Relaxed surfaces of Ti10Si3B17 (Cmcm)

Miller indices refer to the conventional cell with roughly a = 3.2 Å, b = 113.6 Å, c = 3.0 Å. A slab's termination, or an adsorbate's site, needn't be the most stable one. Unless it was free, the lattice is the bulk crystal's, which may come from another functional.

A (010) slab with B17SiTi8 beyond the crystal's formula (68 B, 10 Si and 38 Ti atoms), relaxed in r2SCAN:
116
Lattice="3.0274 0 0 0 3.242 0 0 0 121.3163" pbc="T T F"
Si 2.271 0 7.405
Si 0.757 1.621 8.621
Ti 2.271 0 10.052
B 0.757 1.621 10.813
B 2.271 1.621 11.709
Ti 0.757 0 12.589
B 2.271 1.621 13.46
B 0.757 1.621 14.334
Ti 2.271 0 15.202
B 0.757 1.621 16.077
B 2.271 1.621 16.949
Ti 0.757 0 17.824
B 2.271 1.621 18.695
B 0.757 1.621 19.568
Ti 2.271 0 20.44
B 0.757 1.621 21.313
B 2.271 1.621 22.185
Ti 0.757 0 23.058
B 2.271 1.621 23.93
B 0.757 1.621 24.803
Ti 2.271 0 25.676
B 0.757 1.621 26.548
B 2.271 1.621 27.42
Ti 0.757 0 28.293
B 2.271 1.621 29.165
B 0.757 1.621 30.037
Ti 2.271 0 30.91
B 0.757 1.621 31.783
B 2.271 1.621 32.655
Ti 0.757 0 33.527
B 2.271 1.621 34.4
B 0.757 1.621 35.272
Ti 2.271 0 36.145
B 0.757 1.621 37.017
B 2.271 1.621 37.889
Ti 0.757 0 38.762
B 2.271 1.621 39.635
B 0.757 1.621 40.507
Ti 2.271 0 41.378
B 0.757 1.621 42.252
B 2.271 1.621 43.124
Ti 0.757 0 43.997
B 2.271 1.621 44.869
B 0.757 1.621 45.742
Ti 2.271 0 46.613
B 0.757 1.621 47.488
B 2.271 1.621 48.358
Ti 0.757 0 49.234
B 2.271 1.621 50.104
B 0.757 1.621 50.974
Ti 2.271 0 51.851
B 0.757 1.621 52.732
B 2.271 1.621 53.612
Ti 0.757 0 54.398
Si 2.271 1.621 55.812
Si 0.757 0 57.096
Ti 2.271 1.621 58.553
Si 0.757 0 60.022
Si 2.271 1.621 61.294
Ti 0.757 0 62.763
Si 2.271 1.621 64.221
Si 0.757 0 65.504
Ti 2.271 1.621 66.918
B 0.757 0 67.705
B 2.271 0 68.584
Ti 0.757 1.621 69.465
B 2.271 0 70.342
B 0.757 0 71.213
Ti 2.271 1.621 72.082
B 0.757 0 72.958
B 2.271 0 73.828
Ti 0.757 1.621 74.704
B 2.271 0 75.575
B 0.757 0 76.447
Ti 2.271 1.621 77.319
B 0.757 0 78.192
B 2.271 0 79.064
Ti 0.757 1.621 79.938
B 2.271 0 80.81
B 0.757 0 81.682
Ti 2.271 1.621 82.555
B 0.757 0 83.427
B 2.271 0 84.299
Ti 0.757 1.621 85.172
B 2.271 0 86.044
B 0.757 0 86.916
Ti 2.271 1.621 87.789
B 0.757 0 88.662
B 2.271 0 89.534
Ti 0.757 1.621 90.406
B 2.271 0 91.279
B 0.757 0 92.151
Ti 2.271 1.621 93.024
B 0.757 0 93.896
B 2.271 0 94.769
Ti 0.757 1.621 95.641
B 2.271 0 96.514
B 0.757 0 97.386
Ti 2.271 1.621 98.258
B 0.757 0 99.131
B 2.271 0 100.004
Ti 0.757 1.621 100.876
B 2.271 0 101.749
B 0.757 0 102.622
Ti 2.271 1.621 103.493
B 0.757 0 104.367
B 2.271 0 105.239
Ti 0.757 1.621 106.114
B 2.271 0 106.982
B 0.757 0 107.856
Ti 2.271 1.621 108.727
B 0.757 0 109.608
B 2.271 0 110.503
Ti 0.757 1.621 111.265
Si 2.271 0 112.695
Si 0.757 1.621 113.912

A (010) slab (34 B, 6 Si and 20 Ti atoms), relaxed in r2SCAN:
60
Lattice="3.0274 0 0 0 3.242 0 0 0 70.2975" pbc="T T F"
Si 2.271 0 7.688
Ti 0.757 1.621 8.845
Si 2.271 0 10.246
Si 0.757 1.621 11.545
Ti 2.271 0 12.962
B 0.757 1.621 13.765
B 2.271 1.621 14.635
Ti 0.757 0 15.515
B 2.271 1.621 16.397
B 0.757 1.621 17.264
Ti 2.271 0 18.135
B 0.757 1.621 19.011
B 2.271 1.621 19.88
Ti 0.757 0 20.756
B 2.271 1.621 21.627
B 0.757 1.621 22.499
Ti 2.271 0 23.371
B 0.757 1.621 24.244
B 2.271 1.621 25.116
Ti 0.757 0 25.99
B 2.271 1.621 26.861
B 0.757 1.621 27.733
Ti 2.271 0 28.606
B 0.757 1.621 29.479
B 2.271 1.621 30.351
Ti 0.757 0 31.223
B 2.271 1.621 32.096
B 0.757 1.621 32.968
Ti 2.271 0 33.84
B 0.757 1.621 34.713
B 2.271 1.621 35.585
Ti 0.757 0 36.457
B 2.271 1.621 37.33
B 0.757 1.621 38.201
Ti 2.271 0 39.074
B 0.757 1.621 39.947
B 2.271 1.621 40.819
Ti 0.757 0 41.691
B 2.271 1.621 42.564
B 0.757 1.621 43.436
Ti 2.271 0 44.308
B 0.757 1.621 45.182
B 2.271 1.621 46.053
Ti 0.757 0 46.927
B 2.271 1.621 47.799
B 0.757 1.621 48.67
Ti 2.271 0 49.541
B 0.757 1.621 50.418
B 2.271 1.621 51.287
Ti 0.757 0 52.162
B 2.271 1.621 53.034
B 0.757 1.621 53.901
Ti 2.271 0 54.782
B 0.757 1.621 55.663
B 2.271 1.621 56.533
Ti 0.757 0 57.335
Si 2.271 1.621 58.753
Si 0.757 0 60.051
Ti 2.271 1.621 61.452
Si 0.757 0 62.61

A (010) slab with B34Si2Ti18 beyond the crystal's formula (136 B, 20 Si and 78 Ti atoms), relaxed in r2SCAN:
234
Lattice="3.0274 0 0 0 6.4841 0 0 0 127.1678" pbc="T T F"
Si 2.271 2.06 9.371
Si 2.271 4.419 9.371
Ti 0.757 6.481 9.783
Si 0.757 1.788 11.566
Si 0.757 4.692 11.566
Ti 2.271 6.482 12.846
Ti 2.271 3.24 13.034
B 0.757 1.603 13.765
B 0.757 4.877 13.765
B 2.271 1.597 14.636
B 2.271 4.882 14.636
Ti 0.757 3.239 15.529
Ti 0.757 6.481 15.517
B 2.271 1.608 16.399
B 2.271 4.871 16.399
B 0.757 1.612 17.267
B 0.757 4.866 17.267
Ti 2.271 3.239 18.134
Ti 2.271 6.481 18.144
B 0.757 1.617 19.014
B 0.757 4.861 19.014
B 2.271 1.618 19.884
B 2.271 4.86 19.884
Ti 0.757 3.239 20.757
Ti 0.757 6.481 20.759
B 2.271 1.618 21.631
B 2.271 4.859 21.631
B 0.757 1.618 22.502
B 0.757 4.859 22.502
Ti 2.271 3.239 23.375
Ti 2.271 6.481 23.375
B 0.757 1.618 24.248
B 0.757 4.859 24.248
B 2.271 1.618 25.119
B 2.271 4.859 25.119
Ti 0.757 3.239 25.992
Ti 0.757 6.481 25.992
B 2.271 1.617 26.864
B 2.271 4.86 26.864
B 0.757 1.617 27.736
B 0.757 4.86 27.736
Ti 2.271 3.238 28.609
Ti 2.271 6.481 28.609
B 0.757 1.617 29.481
B 0.757 4.86 29.481
B 2.271 1.617 30.353
B 2.271 4.859 30.353
Ti 0.757 3.238 31.225
Ti 0.757 6.481 31.225
B 2.271 1.617 32.098
B 2.271 4.86 32.098
B 0.757 1.617 32.97
B 0.757 4.86 32.97
Ti 2.271 3.239 33.842
Ti 2.271 6.481 33.842
B 0.757 1.618 34.715
B 0.757 4.86 34.715
B 2.271 1.618 35.587
B 2.271 4.86 35.587
Ti 0.757 3.239 36.459
Ti 0.757 6.481 36.459
B 2.271 1.618 37.332
B 2.271 4.86 37.332
B 0.757 1.618 38.204
B 0.757 4.86 38.204
Ti 2.271 3.239 39.076
Ti 2.271 6.481 39.076
B 0.757 1.618 39.949
B 0.757 4.86 39.949
B 2.271 1.618 40.82
B 2.271 4.86 40.82
Ti 0.757 3.239 41.693
Ti 0.757 6.481 41.693
B 2.271 1.618 42.566
B 2.271 4.86 42.566
B 0.757 1.618 43.438
B 0.757 4.86 43.438
Ti 2.271 3.239 44.309
Ti 2.271 6.481 44.309
B 0.757 1.618 45.183
B 0.757 4.86 45.183
B 2.271 1.618 46.054
B 2.271 4.86 46.054
Ti 0.757 3.239 46.927
Ti 0.757 6.481 46.927
B 2.271 1.619 47.8
B 2.271 4.861 47.8
B 0.757 1.619 48.671
B 0.757 4.861 48.671
Ti 2.271 3.24 49.543
Ti 2.271 6.482 49.543
B 0.757 1.619 50.418
B 0.757 4.861 50.418
B 2.271 1.619 51.288
B 2.271 4.861 51.288
Ti 0.757 3.24 52.164
Ti 0.757 6.482 52.164
B 2.271 1.619 53.033
B 2.271 4.861 53.033
B 0.757 1.619 53.903
B 0.757 4.861 53.903
Ti 2.271 3.24 54.78
Ti 2.271 6.483 54.78
B 0.757 1.62 55.661
B 0.757 4.862 55.661
B 2.271 1.62 56.54
B 2.271 4.862 56.54
Ti 0.757 3.241 57.326
Ti 0.757 6.483 57.326
Si 2.271 1.62 58.74
Si 2.271 4.862 58.74
Si 0.757 3.241 60.024
Si 0.757 6.483 60.024
Ti 2.271 1.62 61.48
Ti 2.271 4.863 61.48
Si 0.757 0 62.948
Si 0.757 3.242 62.947
Si 2.271 1.621 64.22
Si 2.271 4.863 64.22
Ti 0.757 0 65.688
Ti 0.757 3.243 65.688
Si 2.271 1.622 67.144
Si 2.271 4.864 67.144
Si 0.757 0.001 68.427
Si 0.757 3.243 68.427
Ti 2.271 1.622 69.842
Ti 2.271 4.864 69.842
B 0.757 0.001 70.628
B 0.757 3.243 70.628
B 2.271 0.001 71.507
B 2.271 3.243 71.507
Ti 0.757 1.623 72.388
Ti 0.757 4.865 72.388
B 2.271 0.002 73.265
B 2.271 3.244 73.265
B 0.757 0.002 74.135
B 0.757 3.244 74.135
Ti 2.271 1.623 75.004
Ti 2.271 4.865 75.004
B 0.757 0.002 75.88
B 0.757 3.244 75.88
B 2.271 0.002 76.75
B 2.271 3.244 76.75
Ti 0.757 1.623 77.625
Ti 0.757 4.865 77.625
B 2.271 0.002 78.496
B 2.271 3.244 78.496
B 0.757 0.002 79.368
B 0.757 3.245 79.368
Ti 2.271 1.624 80.241
Ti 2.271 4.866 80.241
B 0.757 0.003 81.113
B 0.757 3.245 81.113
B 2.271 0.003 81.985
B 2.271 3.245 81.985
Ti 0.757 1.624 82.859
Ti 0.757 4.866 82.859
B 2.271 0.003 83.73
B 2.271 3.245 83.73
B 0.757 0.003 84.602
B 0.757 3.245 84.602
Ti 2.271 1.624 85.475
Ti 2.271 4.866 85.475
B 0.757 0.003 86.347
B 0.757 3.245 86.347
B 2.271 0.003 87.219
B 2.271 3.245 87.219
Ti 0.757 1.624 88.092
Ti 0.757 4.866 88.092
B 2.271 0.003 88.964
B 2.271 3.245 88.964
B 0.757 0.003 89.836
B 0.757 3.245 89.836
Ti 2.271 1.624 90.709
Ti 2.271 4.866 90.709
B 0.757 0.003 91.581
B 0.757 3.245 91.581
B 2.271 0.003 92.453
B 2.271 3.246 92.453
Ti 0.757 1.625 93.325
Ti 0.757 4.867 93.325
B 2.271 0.004 94.198
B 2.271 3.246 94.198
B 0.757 0.004 95.069
B 0.757 3.246 95.069
Ti 2.271 1.625 95.942
Ti 2.271 4.867 95.942
B 0.757 0.004 96.815
B 0.757 3.246 96.815
B 2.271 0.004 97.687
B 2.271 3.246 97.687
Ti 0.757 1.625 98.559
Ti 0.757 4.867 98.559
B 2.271 0.004 99.432
B 2.271 3.246 99.432
B 0.757 0.004 100.303
B 0.757 3.246 100.303
Ti 2.271 1.625 101.175
Ti 2.271 4.867 101.176
B 0.757 0.004 102.049
B 0.757 3.245 102.049
B 2.271 0.004 102.92
B 2.271 3.245 102.92
Ti 0.757 1.624 103.793
Ti 0.757 4.866 103.793
B 2.271 0.004 104.666
B 2.271 3.245 104.666
B 0.757 0.004 105.537
B 0.757 3.245 105.537
Ti 2.271 1.624 106.411
Ti 2.271 4.866 106.409
B 0.757 0.003 107.284
B 0.757 3.245 107.284
B 2.271 0.002 108.153
B 2.271 3.246 108.153
Ti 0.757 1.624 109.033
Ti 0.757 4.866 109.024
B 2.271 3.251 109.901
B 2.271 6.481 109.901
B 0.757 3.256 110.769
B 0.757 6.476 110.769
Ti 2.271 1.624 111.639
Ti 2.271 4.866 111.651
B 0.757 3.266 112.531
B 0.757 6.465 112.531
B 2.271 3.26 113.402
B 2.271 6.47 113.403
Ti 0.757 1.623 114.134
Ti 0.757 4.866 114.322
Si 2.271 0.171 115.602
Si 2.271 3.075 115.601
Ti 2.271 4.866 117.385
Si 0.757 0.444 117.797
Si 0.757 2.803 117.796

A (010) slab with Si4Ti2 beyond the crystal's formula (68 B, 16 Si and 42 Ti atoms), relaxed in r2SCAN:
126
Lattice="3.242 0 0 0 6.0548 0 0 0 78.6946" pbc="T T F"
Si 0 1.121 9.722
Si 0 3.42 9.723
Ti 1.621 5.298 9.894
Si 1.621 0.962 11.686
Si 1.621 3.579 11.686
Ti 0 5.298 12.848
Ti 0 2.27 13.169
Si 1.621 0.701 14.457
Si 1.621 3.84 14.457
Si 0 2.271 15.761
Si 0 5.298 15.757
Ti 1.621 0.752 17.163
Ti 1.621 3.789 17.163
B 0 2.271 17.956
B 0 5.298 17.96
B 0 0.756 18.834
B 0 3.785 18.834
Ti 1.621 2.271 19.713
Ti 1.621 5.298 19.719
B 0 0.757 20.594
B 0 3.784 20.594
B 0 2.271 21.463
B 0 5.298 21.463
Ti 1.621 0.757 22.333
Ti 1.621 3.784 22.333
B 0 2.271 23.209
B 0 5.298 23.209
B 0 0.757 24.079
B 0 3.784 24.079
Ti 1.621 2.271 24.954
Ti 1.621 5.298 24.954
B 0 0.757 25.825
B 0 3.784 25.825
B 0 2.271 26.697
B 0 5.298 26.697
Ti 1.621 0.757 27.57
Ti 1.621 3.784 27.57
B 0 2.271 28.443
B 0 5.298 28.443
B 0 0.757 29.315
B 0 3.784 29.315
Ti 1.621 2.271 30.188
Ti 1.621 5.298 30.188
B 0 0.757 31.06
B 0 3.784 31.06
B 0 2.271 31.932
B 0 5.298 31.932
Ti 1.621 0.757 32.805
Ti 1.621 3.784 32.805
B 0 2.271 33.677
B 0 5.298 33.677
B 0 0.757 34.549
B 0 3.784 34.549
Ti 1.621 2.271 35.422
Ti 1.621 5.298 35.422
B 0 0.757 36.294
B 0 3.784 36.294
B 0 2.271 37.166
B 0 5.298 37.166
Ti 1.621 0.757 38.039
Ti 1.621 3.784 38.039
B 0 2.271 38.911
B 0 5.298 38.911
B 0 0.757 39.783
B 0 3.784 39.783
Ti 1.621 2.271 40.656
Ti 1.621 5.298 40.656
B 0 0.757 41.528
B 0 3.784 41.528
B 0 2.271 42.4
B 0 5.298 42.4
Ti 1.621 0.757 43.273
Ti 1.621 3.784 43.273
B 0 2.271 44.145
B 0 5.298 44.145
B 0 0.757 45.018
B 0 3.784 45.018
Ti 1.621 2.271 45.89
Ti 1.621 5.298 45.89
B 0 0.757 46.763
B 0 3.784 46.763
B 0 2.271 47.635
B 0 5.298 47.635
Ti 1.621 0.757 48.507
Ti 1.621 3.784 48.507
B 0 2.271 49.38
B 0 5.298 49.38
B 0 0.757 50.252
B 0 3.784 50.252
Ti 1.621 2.27 51.125
Ti 1.621 5.298 51.125
B 0 0.757 51.997
B 0 3.784 51.997
B 0 2.27 52.869
B 0 5.298 52.869
Ti 1.621 0.757 53.741
Ti 1.621 3.784 53.74
B 0 2.27 54.616
B 0 5.298 54.616
B 0 0.757 55.486
B 0 3.784 55.486
Ti 1.621 2.27 56.361
Ti 1.621 5.298 56.361
B 0 0.757 57.232
B 0 3.784 57.231
B 0 2.27 58.101
B 0 5.298 58.101
Ti 1.621 0.757 58.981
Ti 1.621 3.784 58.976
B 0 2.271 59.861
B 0 5.297 59.861
B 0 0.757 60.738
B 0 3.784 60.735
Ti 1.621 2.275 61.531
Ti 1.621 5.293 61.531
Si 0 0.757 62.934
Si 0 3.784 62.938
Si 1.621 2.327 64.238
Si 1.621 5.242 64.238
Ti 0 0.757 65.525
Ti 0 3.784 65.846
Si 1.621 2.065 67.009
Si 1.621 5.504 67.008
Ti 1.621 3.784 68.8
Si 0 1.907 68.973
Si 0 5.663 68.971

A (010) slab with Si8Ti4 beyond the crystal's formula (68 B, 20 Si and 44 Ti atoms), relaxed in r2SCAN:
132
Lattice="4.4358 0 0 0.3033 4.4254 0 0 0 78.6946" pbc="T T F"
Si 2.889 1.658 7.734
Si 0.816 3.879 7.734
Ti 0.67 1.664 8.861
Ti 3.035 3.873 8.861
Si 2.887 1.661 10.262
Si 0.819 3.876 10.262
Si 0.669 1.663 11.556
Si 3.037 3.875 11.556
Ti 2.886 1.662 13.018
Ti 0.82 3.875 13.018
Si 0.668 1.663 14.472
Si 3.038 3.875 14.472
Si 2.886 1.663 15.753
Si 0.82 3.875 15.753
Ti 0.668 1.663 17.168
Ti 3.038 3.875 17.168
B 2.886 1.663 17.953
B 0.82 3.875 17.953
B 3.919 0.556 18.832
B 1.853 2.769 18.832
Ti 1.701 0.556 19.713
Ti 4.071 2.769 19.713
B 3.919 0.556 20.591
B 1.853 2.769 20.591
B 2.886 1.662 21.461
B 0.82 3.875 21.461
Ti 0.668 1.662 22.33
Ti 3.038 3.875 22.33
B 2.886 1.662 23.206
B 0.82 3.875 23.206
B 3.919 0.556 24.077
B 1.853 2.768 24.077
Ti 1.701 0.556 24.952
Ti 4.071 2.768 24.952
B 3.919 0.555 25.823
B 1.853 2.768 25.823
B 2.886 1.662 26.695
B 0.82 3.874 26.695
Ti 0.668 1.662 27.568
Ti 3.038 3.874 27.568
B 2.886 1.661 28.441
B 0.82 3.874 28.441
B 3.919 0.555 29.313
B 1.853 2.768 29.313
Ti 1.701 0.555 30.187
Ti 4.071 2.768 30.187
B 3.919 0.555 31.059
B 1.853 2.767 31.059
B 2.886 1.661 31.931
B 0.82 3.874 31.931
Ti 0.668 1.661 32.804
Ti 3.038 3.873 32.804
B 2.886 1.661 33.676
B 0.82 3.873 33.676
B 3.919 0.554 34.548
B 1.853 2.767 34.548
Ti 1.701 0.554 35.421
Ti 4.071 2.767 35.421
B 3.919 0.554 36.294
B 1.853 2.766 36.294
B 2.886 1.66 37.166
B 0.82 3.873 37.166
Ti 0.668 1.66 38.039
Ti 3.038 3.872 38.039
B 2.886 1.66 38.911
B 0.82 3.872 38.911
B 3.919 0.553 39.783
B 1.853 2.766 39.783
Ti 1.701 0.553 40.656
Ti 4.071 2.766 40.656
B 3.919 0.553 41.529
B 1.853 2.765 41.529
B 2.886 1.659 42.401
B 0.82 3.872 42.401
Ti 0.668 1.659 43.274
Ti 3.038 3.871 43.274
B 2.886 1.659 44.146
B 0.82 3.871 44.146
B 3.919 0.552 45.018
B 1.853 2.765 45.018
Ti 1.701 0.552 45.891
Ti 4.071 2.765 45.891
B 3.919 0.552 46.764
B 1.853 2.764 46.764
B 2.886 1.658 47.636
B 0.82 3.871 47.636
Ti 0.668 1.658 48.508
Ti 3.038 3.871 48.508
B 2.886 1.658 49.381
B 0.82 3.87 49.381
B 3.919 0.551 50.254
B 1.853 2.764 50.254
Ti 1.701 0.551 51.127
Ti 4.071 2.764 51.127
B 3.919 0.551 51.999
B 1.853 2.764 51.999
B 2.886 1.657 52.871
B 0.82 3.87 52.871
Ti 0.668 1.657 53.742
Ti 3.038 3.87 53.742
B 2.886 1.657 54.618
B 0.82 3.87 54.618
B 3.919 0.551 55.488
B 1.853 2.763 55.488
Ti 1.701 0.55 56.364
Ti 4.071 2.763 56.364
B 3.919 0.55 57.233
B 1.853 2.763 57.233
B 2.886 1.657 58.104
B 0.82 3.869 58.104
Ti 0.668 1.657 58.981
Ti 3.038 3.869 58.981
B 2.886 1.656 59.862
B 0.82 3.869 59.862
B 3.919 0.55 60.742
B 1.853 2.763 60.742
Ti 1.701 0.55 61.527
Ti 4.071 2.763 61.527
Si 3.919 0.55 62.942
Si 1.853 2.763 62.942
Si 1.701 0.55 64.223
Si 4.071 2.763 64.223
Ti 3.919 0.55 65.677
Ti 1.853 2.763 65.677
Si 1.701 0.55 67.139
Si 4.071 2.763 67.139
Si 3.918 0.552 68.433
Si 1.854 2.762 68.433
Ti 1.699 0.548 69.834
Ti 4.073 2.765 69.833
Si 3.916 0.554 70.961
Si 1.857 2.759 70.961

A (010) slab with Si12Ti4 beyond the crystal's formula (68 B, 24 Si and 44 Ti atoms), relaxed in r2SCAN:
136
Lattice="3.242 0 0 0 6.0548 0 0 0 81.2604" pbc="T T F"
Si 0 0.483 7.473
Si 0 4.059 7.473
Si 1.621 2.27 8.154
Si 1.621 5.299 8.957
Ti 0 0.881 10.11
Ti 0 3.662 10.109
Si 1.621 5.298 11.482
Si 1.621 2.272 11.653
Si 0 0.732 12.835
Si 0 3.811 12.836
Ti 1.621 2.272 14.292
Ti 1.621 5.299 14.313
Si 0 0.765 15.758
Si 0 3.778 15.757
Si 1.621 2.272 17.04
Si 1.621 5.299 17.038
Ti 0 0.758 18.452
Ti 0 3.785 18.452
B 1.621 2.271 19.238
B 1.621 5.299 19.239
B 1.621 0.758 20.118
B 1.621 3.785 20.118
Ti 0 2.271 21
Ti 0 5.299 20.998
B 1.621 0.758 21.876
B 1.621 3.785 21.876
B 1.621 2.271 22.747
B 1.621 5.299 22.746
Ti 0 0.758 23.616
Ti 0 3.785 23.616
B 1.621 2.271 24.492
B 1.621 5.299 24.492
B 1.621 0.757 25.362
B 1.621 3.785 25.362
Ti 0 2.271 26.237
Ti 0 5.298 26.237
B 1.621 0.757 27.108
B 1.621 3.785 27.108
B 1.621 2.271 27.98
B 1.621 5.298 27.98
Ti 0 0.757 28.853
Ti 0 3.785 28.853
B 1.621 2.271 29.726
B 1.621 5.298 29.726
B 1.621 0.757 30.598
B 1.621 3.785 30.598
Ti 0 2.271 31.471
Ti 0 5.298 31.471
B 1.621 0.757 32.343
B 1.621 3.785 32.343
B 1.621 2.271 33.215
B 1.621 5.298 33.215
Ti 0 0.757 34.088
Ti 0 3.784 34.088
B 1.621 2.271 34.96
B 1.621 5.298 34.96
B 1.621 0.757 35.832
B 1.621 3.784 35.832
Ti 0 2.271 36.705
Ti 0 5.298 36.705
B 1.621 0.757 37.577
B 1.621 3.784 37.577
B 1.621 2.271 38.449
B 1.621 5.298 38.449
Ti 0 0.757 39.322
Ti 0 3.784 39.322
B 1.621 2.271 40.194
B 1.621 5.298 40.194
B 1.621 0.757 41.066
B 1.621 3.784 41.066
Ti 0 2.271 41.939
Ti 0 5.298 41.939
B 1.621 0.757 42.811
B 1.621 3.784 42.811
B 1.621 2.27 43.683
B 1.621 5.298 43.683
Ti 0 0.757 44.556
Ti 0 3.784 44.556
B 1.621 2.27 45.428
B 1.621 5.298 45.428
B 1.621 0.757 46.3
B 1.621 3.784 46.3
Ti 0 2.27 47.173
Ti 0 5.298 47.173
B 1.621 0.757 48.046
B 1.621 3.784 48.046
B 1.621 2.27 48.918
B 1.621 5.298 48.918
Ti 0 0.757 49.789
Ti 0 3.784 49.789
B 1.621 2.27 50.663
B 1.621 5.298 50.663
B 1.621 0.757 51.535
B 1.621 3.784 51.535
Ti 0 2.27 52.408
Ti 0 5.298 52.408
B 1.621 0.756 53.28
B 1.621 3.784 53.28
B 1.621 2.27 54.152
B 1.621 5.298 54.152
Ti 0 0.756 55.023
Ti 0 3.784 55.023
B 1.621 2.27 55.898
B 1.621 5.297 55.898
B 1.621 0.756 56.769
B 1.621 3.784 56.769
Ti 0 2.27 57.645
Ti 0 5.298 57.645
B 1.621 0.756 58.514
B 1.621 3.784 58.514
B 1.621 2.27 59.384
B 1.621 5.297 59.384
Ti 0 0.756 60.261
Ti 0 3.783 60.262
B 1.621 2.27 61.143
B 1.621 5.297 61.143
B 1.621 0.756 62.022
B 1.621 3.783 62.021
Ti 0 2.27 62.808
Ti 0 5.297 62.808
Si 1.621 0.756 64.221
Si 1.621 3.783 64.222
Si 0 2.262 65.502
Si 0 5.304 65.503
Ti 1.621 3.783 66.948
Ti 1.621 0.756 66.969
Si 0 2.295 68.426
Si 0 5.271 68.424
Si 1.621 0.755 69.607
Si 1.621 3.784 69.779
Ti 0 2.146 71.15
Ti 0 5.42 71.151
Si 1.621 3.783 72.303
Si 1.621 0.757 73.106
Si 0 2.544 73.788
Si 0 5.024 73.787

A (010) slab with B34Si2Ti18 beyond the crystal's formula (68 B, 8 Si and 38 Ti atoms), relaxed in r2SCAN:
114
Lattice="3.0274 0 0 0 3.242 0 0 0 118.7506" pbc="T T F"
Si 0.757 0 7.387
Ti 2.271 1.621 8.758
B 0.757 0 9.531
B 2.271 0 10.436
Ti 0.757 1.621 11.313
B 2.271 0 12.186
B 0.757 0 13.062
Ti 2.271 1.621 13.928
B 0.757 0 14.803
B 2.271 0 15.677
Ti 0.757 1.621 16.551
B 2.271 0 17.421
B 0.757 0 18.294
Ti 2.271 1.621 19.166
B 0.757 0 20.039
B 2.271 0 20.912
Ti 0.757 1.621 21.784
B 2.271 0 22.656
B 0.757 0 23.529
Ti 2.271 1.621 24.401
B 0.757 0 25.274
B 2.271 0 26.146
Ti 0.757 1.621 27.018
B 2.271 0 27.891
B 0.757 0 28.763
Ti 2.271 1.621 29.635
B 0.757 0 30.508
B 2.271 0 31.38
Ti 0.757 1.621 32.252
B 2.271 0 33.125
B 0.757 0 33.996
Ti 2.271 1.621 34.869
B 0.757 0 35.742
B 2.271 0 36.613
Ti 0.757 1.621 37.486
B 2.271 0 38.359
B 0.757 0 39.231
Ti 2.271 1.621 40.102
B 0.757 0 40.976
B 2.271 0 41.847
Ti 0.757 1.621 42.72
B 2.271 0 43.593
B 0.757 0 44.464
Ti 2.271 1.621 45.336
B 0.757 0 46.211
B 2.271 0 47.081
Ti 0.757 1.621 47.957
B 2.271 0 48.826
B 0.757 0 49.696
Ti 2.271 1.621 50.573
B 0.757 0 51.454
B 2.271 0 52.333
Ti 0.757 1.621 53.119
Si 2.271 0 54.533
Si 0.757 1.621 55.816
Ti 2.271 0 57.272
Si 0.757 1.621 58.739
Si 2.271 0 60.012
Ti 0.757 1.621 61.479
Si 2.271 0 62.935
Si 0.757 1.621 64.218
Ti 2.271 0 65.631
B 0.757 1.621 66.417
B 2.271 1.621 67.297
Ti 0.757 0 68.178
B 2.271 1.621 69.055
B 0.757 1.621 69.925
Ti 2.271 0 70.794
B 0.757 1.621 71.67
B 2.271 1.621 72.54
Ti 0.757 0 73.415
B 2.271 1.621 74.286
B 0.757 1.621 75.158
Ti 2.271 0 76.03
B 0.757 1.621 76.903
B 2.271 1.621 77.775
Ti 0.757 0 78.648
B 2.271 1.621 79.52
B 0.757 1.621 80.392
Ti 2.271 0 81.265
B 0.757 1.621 82.137
B 2.271 1.621 83.009
Ti 0.757 0 83.881
B 2.271 1.621 84.754
B 0.757 1.621 85.626
Ti 2.271 0 86.498
B 0.757 1.621 87.371
B 2.271 1.621 88.243
Ti 0.757 0 89.115
B 2.271 1.621 89.988
B 0.757 1.621 90.86
Ti 2.271 0 91.732
B 0.757 1.621 92.605
B 2.271 1.621 93.477
Ti 0.757 0 94.349
B 2.271 1.621 95.222
B 0.757 1.621 96.095
Ti 2.271 0 96.966
B 0.757 1.621 97.839
B 2.271 1.621 98.712
Ti 0.757 0 99.584
B 2.271 1.621 100.456
B 0.757 1.621 101.33
Ti 2.271 0 102.2
B 0.757 1.621 103.074
B 2.271 1.621 103.947
Ti 0.757 0 104.823
B 2.271 1.621 105.689
B 0.757 1.621 106.565
Ti 2.271 0 107.438
B 0.757 1.621 108.314
B 2.271 1.621 109.22
Ti 0.757 0 109.993
Si 2.271 1.621 111.363
